Relaxed structures from a DFT study of the Al adatom on fcc Al(311)

They can include metastable forms and reference structures, such as a clean host or a free molecule. Learned potentials proposed many of the starting structures, and made any amorphous part.

The clean face (Al9), relaxed in r2SCAN with the first 4 atoms held:
9
Lattice="2.8248 0 0 1.4124 4.6844 0 0 0 25" pbc="T T F"
Al 2.825 1.703 6.5
Al 1.412 3.833 7.705
Al 1.412 1.278 8.909
Al 2.825 3.407 10.114
Al 2.825 0.843 11.335
Al 1.412 2.961 12.573
Al 1.412 0.401 13.755
Al 2.825 2.525 15.05
Al 1.412 4.649 16.17

A slab (Al72), relaxed in r2SCAN with the first 32 atoms held:
72
Lattice="5.6496 9.3688 0 -5.6496 9.3688 0 0 0 25" pbc="T T F"
Al 0 1.703 6.5
Al -1.412 6.388 6.5
Al 1.412 6.388 6.5
Al -2.825 11.072 6.5
Al 0 11.072 6.5
Al 2.825 11.072 6.5
Al -1.412 15.757 6.5
Al 1.412 15.757 6.5
Al -1.412 3.833 7.705
Al 1.412 3.833 7.705
Al -2.825 8.517 7.705
Al 0 8.517 7.705
Al 2.825 8.517 7.705
Al -1.412 13.201 7.705
Al 1.412 13.201 7.705
Al 0 17.886 7.705
Al -2.825 5.962 8.909
Al 0 5.962 8.909
Al 2.825 5.962 8.909
Al -4.237 10.646 8.909
Al -1.412 10.646 8.909
Al 1.412 10.646 8.909
Al 4.237 10.646 8.909
Al 0 15.331 8.909
Al 0 3.407 10.114
Al -4.237 8.091 10.114
Al -1.412 8.091 10.114
Al 1.412 8.091 10.114
Al 4.237 8.091 10.114
Al -2.825 12.776 10.114
Al 0 12.776 10.114
Al 2.825 12.776 10.114
Al 0 0.844 11.321
Al -1.412 5.528 11.321
Al 1.412 5.529 11.321
Al -2.825 10.213 11.321
Al 0 10.213 11.321
Al 2.825 10.213 11.321
Al -1.412 14.897 11.321
Al 1.412 14.897 11.321
Al -1.412 2.962 12.553
Al 1.412 2.962 12.553
Al -2.825 7.647 12.553
Al 0 7.647 12.553
Al 2.825 7.647 12.553
Al -1.412 12.331 12.553
Al 1.412 12.331 12.553
Al 0 17.016 12.553
Al -2.825 5.087 13.727
Al 0 5.087 13.727
Al 2.825 5.087 13.727
Al -4.237 9.772 13.727
Al -1.412 9.772 13.727
Al 1.412 9.772 13.727
Al 4.237 9.772 13.727
Al 0 14.456 13.727
Al 0 2.528 15.014
Al -4.237 7.212 15.014
Al -1.412 7.212 15.014
Al 1.412 7.212 15.014
Al 4.237 7.212 15.014
Al -2.825 11.897 15.014
Al 0 11.897 15.014
Al 2.825 11.897 15.014
Al -1.412 4.645 16.125
Al 1.412 4.645 16.125
Al -2.825 9.329 16.125
Al 0 9.329 16.125
Al 2.825 9.329 16.125
Al -1.412 14.013 16.125
Al 1.412 14.013 16.125
Al 0 18.698 16.125

A slab (Al73), relaxed in r2SCAN with the first 32 atoms held:
73
Lattice="5.6496 9.3688 0 -5.6496 9.3688 0 0 0 25" pbc="T T F"
Al 0 1.703 6.5
Al -1.412 6.388 6.5
Al 1.412 6.388 6.5
Al -2.825 11.072 6.5
Al 0 11.072 6.5
Al 2.825 11.072 6.5
Al -1.412 15.757 6.5
Al 1.412 15.757 6.5
Al -1.412 3.833 7.705
Al 1.412 3.833 7.705
Al -2.825 8.517 7.705
Al 0 8.517 7.705
Al 2.825 8.517 7.705
Al -1.412 13.201 7.705
Al 1.412 13.201 7.705
Al 0 17.886 7.705
Al -2.825 5.962 8.909
Al 0 5.962 8.909
Al 2.825 5.962 8.909
Al -4.237 10.646 8.909
Al -1.412 10.646 8.909
Al 1.412 10.646 8.909
Al 4.237 10.646 8.909
Al 0 15.331 8.909
Al 0 3.407 10.114
Al -4.237 8.091 10.114
Al -1.412 8.091 10.114
Al 1.412 8.091 10.114
Al 4.237 8.091 10.114
Al -2.825 12.776 10.114
Al 0 12.776 10.114
Al 2.825 12.776 10.114
Al 0 0.847 11.319
Al -1.414 5.536 11.325
Al 1.413 5.528 11.317
Al -2.825 10.216 11.318
Al 0.01 10.209 11.322
Al 2.815 10.208 11.323
Al -1.411 14.905 11.325
Al 1.413 14.906 11.324
Al -1.435 2.976 12.519
Al 1.412 2.961 12.533
Al 0.007 7.649 12.55
Al 2.818 7.649 12.55
Al -1.39 12.345 12.519
Al 1.413 12.339 12.546
Al -2.824 7.658 12.571
Al -0.001 17.027 12.571
Al -2.832 5.103 13.732
Al 0.005 5.091 13.74
Al 2.821 5.091 13.74
Al -1.394 9.779 13.717
Al 1.413 9.77 13.733
Al 4.219 9.778 13.717
Al 0.008 14.472 13.732
Al -4.237 9.793 13.751
Al -0.064 2.549 14.902
Al -2.76 11.918 14.902
Al -1.404 7.217 15.015
Al 1.412 7.186 15.032
Al 4.229 7.217 15.016
Al 0.019 11.903 14.999
Al 2.806 11.903 14.999
Al -4.237 7.264 15.053
Al -1.446 4.655 16.114
Al 0.03 9.327 16.125
Al 2.795 9.326 16.125
Al -2.735 9.371 16.125
Al 5.56 9.372 16.126
Al -1.378 14.024 16.113
Al 1.413 14.036 16.126
Al 1.412 4.563 16.197
Al -4.235 11.375 17.124

A slab (Al73), relaxed in r2SCAN with the first 32 atoms held:
73
Lattice="5.6496 9.3688 0 -5.6496 9.3688 0 0 0 25" pbc="T T F"
Al 0 1.703 6.5
Al -1.412 6.388 6.5
Al 1.412 6.388 6.5
Al -2.825 11.072 6.5
Al 0 11.072 6.5
Al 2.825 11.072 6.5
Al -1.412 15.757 6.5
Al 1.412 15.757 6.5
Al -1.412 3.833 7.705
Al 1.412 3.833 7.705
Al -2.825 8.517 7.705
Al 0 8.517 7.705
Al 2.825 8.517 7.705
Al -1.412 13.201 7.705
Al 1.412 13.201 7.705
Al 0 17.886 7.705
Al -2.825 5.962 8.909
Al 0 5.962 8.909
Al 2.825 5.962 8.909
Al -4.237 10.646 8.909
Al -1.412 10.646 8.909
Al 1.412 10.646 8.909
Al 4.237 10.646 8.909
Al 0 15.331 8.909
Al 0 3.407 10.114
Al -4.237 8.091 10.114
Al -1.412 8.091 10.114
Al 1.412 8.091 10.114
Al 4.237 8.091 10.114
Al -2.825 12.776 10.114
Al 0 12.776 10.114
Al 2.825 12.776 10.114
Al -0.007 0.836 11.323
Al -1.415 5.534 11.325
Al 1.407 5.537 11.319
Al -2.825 10.218 11.318
Al 0.007 10.205 11.323
Al 2.825 10.209 11.321
Al -1.407 14.905 11.319
Al 1.414 14.904 11.326
Al -1.425 2.965 12.549
Al 1.374 2.975 12.506
Al -1.373 12.344 12.504
Al 1.425 12.334 12.547
Al 0.004 7.643 12.562
Al -2.825 7.653 12.574
Al 2.826 7.651 12.559
Al -0.004 17.012 12.564
Al -2.826 5.095 13.738
Al -0.016 5.09 13.736
Al 2.825 5.119 13.731
Al -4.253 9.769 13.718
Al -1.396 9.768 13.716
Al 1.422 9.759 13.727
Al 4.229 9.76 13.728
Al 0.014 14.459 13.738
Al -2.821 11.92 14.733
Al -0.021 2.507 14.998
Al 1.403 7.196 15.035
Al 4.247 7.193 15.038
Al 0.027 11.875 14.99
Al 2.827 11.887 15.004
Al -4.224 7.25 15.06
Al -1.424 7.249 15.057
Al 1.358 4.602 16.14
Al -1.436 4.651 16.119
Al 0.032 9.342 16.128
Al 2.826 9.315 16.131
Al 5.618 9.342 16.129
Al -1.37 13.956 16.144
Al 1.428 14.017 16.122
Al -2.823 9.483 16.151
Al -2.862 11.975 17.353

The clean face (Al11), relaxed in r2SCAN with the first 6 atoms held:
11
Lattice="2.8248 0 0 1.4124 4.6844 0 0 0 27" pbc="T T F"
Al 1.412 2.129 6.5
Al 2.825 4.259 7.705
Al 2.825 1.703 8.909
Al 1.412 3.833 10.114
Al 1.412 1.278 11.318
Al 2.825 3.407 12.522
Al 2.825 0.838 13.707
Al 1.412 2.965 14.945
Al 1.412 0.425 16.093
Al 2.825 2.575 17.406
Al 2.825 0.032 18.478

A slab (Al132), relaxed in r2SCAN with the first 72 atoms held:
132
Lattice="8.4744 9.3688 0 -8.4744 9.3688 0 0 0 27" pbc="T T F"
Al -1.412 2.129 6.5
Al 1.412 2.129 6.5
Al -5.65 6.814 6.5
Al -2.825 6.814 6.5
Al 0 6.814 6.5
Al 2.825 6.814 6.5
Al 5.65 6.814 6.5
Al -4.237 11.498 6.5
Al -1.412 11.498 6.5
Al 1.412 11.498 6.5
Al 4.237 11.498 6.5
Al 0 16.183 6.5
Al -2.825 4.259 7.705
Al 0 4.259 7.705
Al 2.825 4.259 7.705
Al -7.062 8.943 7.705
Al -4.237 8.943 7.705
Al -1.412 8.943 7.705
Al 1.412 8.943 7.705
Al 4.237 8.943 7.705
Al 7.062 8.943 7.705
Al -2.825 13.627 7.705
Al 0 13.627 7.705
Al 2.825 13.627 7.705
Al 0 1.703 8.909
Al -4.237 6.388 8.909
Al -1.412 6.388 8.909
Al 1.412 6.388 8.909
Al 4.237 6.388 8.909
Al -5.65 11.072 8.909
Al -2.825 11.072 8.909
Al 0 11.072 8.909
Al 2.825 11.072 8.909
Al 5.65 11.072 8.909
Al -1.412 15.757 8.909
Al 1.412 15.757 8.909
Al -1.412 3.833 10.114
Al 1.412 3.833 10.114
Al -5.65 8.517 10.114
Al -2.825 8.517 10.114
Al 0 8.517 10.114
Al 2.825 8.517 10.114
Al 5.65 8.517 10.114
Al -4.237 13.202 10.114
Al -1.412 13.201 10.114
Al 1.412 13.202 10.114
Al 4.237 13.202 10.114
Al 0 17.886 10.114
Al -2.825 5.962 11.318
Al 0 5.962 11.318
Al 2.825 5.962 11.318
Al -7.062 10.646 11.318
Al -4.237 10.646 11.318
Al -1.412 10.646 11.318
Al 1.412 10.646 11.318
Al 4.237 10.646 11.318
Al 7.062 10.646 11.318
Al -2.825 15.331 11.318
Al 0 15.331 11.318
Al 2.825 15.331 11.318
Al -2.825 3.407 12.522
Al 0 3.407 12.522
Al 2.825 3.407 12.522
Al -7.062 8.091 12.522
Al -4.237 8.091 12.522
Al -1.412 8.091 12.522
Al 1.412 8.091 12.522
Al 4.237 8.091 12.522
Al 7.062 8.091 12.522
Al -2.825 12.776 12.522
Al 0 12.776 12.522
Al 2.825 12.776 12.522
Al 0 0.847 13.722
Al -4.237 5.531 13.722
Al -1.412 5.531 13.722
Al 1.412 5.531 13.722
Al 4.237 5.531 13.722
Al -5.65 10.215 13.722
Al -2.825 10.215 13.722
Al 0 10.215 13.722
Al 2.825 10.215 13.722
Al 5.65 10.215 13.722
Al -1.412 14.9 13.722
Al 1.412 14.9 13.722
Al -1.412 2.964 14.937
Al 1.412 2.964 14.937
Al -5.65 7.648 14.937
Al -2.825 7.648 14.937
Al 0 7.648 14.937
Al 2.825 7.648 14.937
Al 5.65 7.648 14.937
Al -4.237 12.333 14.937
Al -1.412 12.333 14.937
Al 1.412 12.333 14.937
Al 4.237 12.333 14.937
Al 0 17.017 14.937
Al -2.825 5.103 16.066
Al 0 5.103 16.066
Al 2.825 5.103 16.066
Al -7.062 9.787 16.066
Al -4.237 9.787 16.066
Al -1.412 9.787 16.066
Al 1.412 9.787 16.066
Al 4.237 9.787 16.066
Al 7.062 9.787 16.066
Al -2.825 14.472 16.066
Al 0 14.472 16.066
Al 2.825 14.472 16.066
Al 0 2.572 17.378
Al -4.237 7.257 17.378
Al -1.412 7.257 17.378
Al 1.412 7.257 17.378
Al 4.237 7.256 17.378
Al -5.65 11.941 17.378
Al -2.825 11.941 17.378
Al 0 11.941 17.378
Al 2.825 11.941 17.378
Al 5.65 11.941 17.378
Al -1.412 16.625 17.378
Al 1.412 16.625 17.378
Al 0 0.031 18.463
Al -4.237 4.716 18.463
Al -1.412 4.716 18.463
Al 1.412 4.716 18.463
Al 4.237 4.716 18.463
Al -5.65 9.4 18.463
Al -2.825 9.4 18.463
Al 0 9.4 18.463
Al 2.825 9.4 18.463
Al 5.65 9.4 18.463
Al -1.412 14.085 18.463
Al 1.412 14.085 18.463

A slab (Al133), relaxed in r2SCAN with the first 72 atoms held:
133
Lattice="8.4744 9.3688 0 -8.4744 9.3688 0 0 0 27" pbc="T T F"
Al -1.412 2.129 6.5
Al 1.412 2.129 6.5
Al -5.65 6.814 6.5
Al -2.825 6.814 6.5
Al 0 6.814 6.5
Al 2.825 6.814 6.5
Al 5.65 6.814 6.5
Al -4.237 11.498 6.5
Al -1.412 11.498 6.5
Al 1.412 11.498 6.5
Al 4.237 11.498 6.5
Al 0 16.183 6.5
Al -2.825 4.259 7.705
Al 0 4.259 7.705
Al 2.825 4.259 7.705
Al -7.062 8.943 7.705
Al -4.237 8.943 7.705
Al -1.412 8.943 7.705
Al 1.412 8.943 7.705
Al 4.237 8.943 7.705
Al 7.062 8.943 7.705
Al -2.825 13.627 7.705
Al 0 13.627 7.705
Al 2.825 13.627 7.705
Al 0 1.703 8.909
Al -4.237 6.388 8.909
Al -1.412 6.388 8.909
Al 1.412 6.388 8.909
Al 4.237 6.388 8.909
Al -5.65 11.072 8.909
Al -2.825 11.072 8.909
Al 0 11.072 8.909
Al 2.825 11.072 8.909
Al 5.65 11.072 8.909
Al -1.412 15.757 8.909
Al 1.412 15.757 8.909
Al -1.412 3.833 10.114
Al 1.412 3.833 10.114
Al -5.65 8.517 10.114
Al -2.825 8.517 10.114
Al 0 8.517 10.114
Al 2.825 8.517 10.114
Al 5.65 8.517 10.114
Al -4.237 13.202 10.114
Al -1.412 13.201 10.114
Al 1.412 13.202 10.114
Al 4.237 13.202 10.114
Al 0 17.886 10.114
Al -2.825 5.962 11.318
Al 0 5.962 11.318
Al 2.825 5.962 11.318
Al -7.062 10.646 11.318
Al -4.237 10.646 11.318
Al -1.412 10.646 11.318
Al 1.412 10.646 11.318
Al 4.237 10.646 11.318
Al 7.062 10.646 11.318
Al -2.825 15.331 11.318
Al 0 15.331 11.318
Al 2.825 15.331 11.318
Al -2.825 3.407 12.523
Al 0 3.407 12.523
Al 2.825 3.407 12.523
Al -7.062 8.091 12.523
Al -4.237 8.091 12.523
Al -1.412 8.091 12.523
Al 1.412 8.091 12.523
Al 4.237 8.091 12.523
Al 7.062 8.091 12.523
Al -2.825 12.776 12.523
Al 0 12.776 12.523
Al 2.825 12.776 12.523
Al -0.001 0.841 13.72
Al -4.238 5.533 13.725
Al -1.407 5.532 13.722
Al 1.412 5.53 13.728
Al 4.232 5.532 13.722
Al -5.648 10.21 13.719
Al -2.819 10.211 13.717
Al 0.001 10.21 13.726
Al 2.824 10.21 13.726
Al 5.644 10.211 13.717
Al -1.411 14.902 13.725
Al 1.413 14.901 13.731
Al -1.43 2.966 14.911
Al 1.412 2.953 14.924
Al -2.817 7.639 14.939
Al 0.001 7.642 14.944
Al 2.824 7.641 14.944
Al 5.643 7.639 14.939
Al -4.219 12.335 14.911
Al -1.404 12.333 14.936
Al 1.413 12.331 14.941
Al 4.229 12.333 14.936
Al -5.648 7.649 14.95
Al -0.001 17.018 14.951
Al -2.821 5.101 16.067
Al 0.009 5.093 16.093
Al 2.817 5.093 16.093
Al -7.061 9.793 16.082
Al -4.225 9.781 16.06
Al -1.408 9.781 16.069
Al 1.413 9.771 16.073
Al 4.233 9.781 16.069
Al 7.051 9.78 16.06
Al -2.827 14.47 16.067
Al 0.002 14.474 16.079
Al 2.823 14.474 16.079
Al -0.047 2.571 17.286
Al -5.603 11.939 17.286
Al -4.225 7.248 17.386
Al -1.407 7.24 17.376
Al 1.413 7.202 17.416
Al 4.233 7.241 17.374
Al -2.802 11.933 17.37
Al 0.01 11.935 17.381
Al 2.814 11.935 17.382
Al 5.626 11.934 17.37
Al -1.424 16.617 17.387
Al 1.413 16.655 17.419
Al -4.244 4.708 18.464
Al -1.433 4.709 18.462
Al 4.259 4.709 18.461
Al -5.576 9.414 18.468
Al -2.784 9.386 18.459
Al 0.015 9.378 18.465
Al 2.811 9.378 18.465
Al 5.61 9.388 18.458
Al 8.402 9.415 18.468
Al -1.405 14.076 18.464
Al 1.412 14.085 18.472
Al 1.413 4.61 18.584
Al 1.413 2.057 19.53
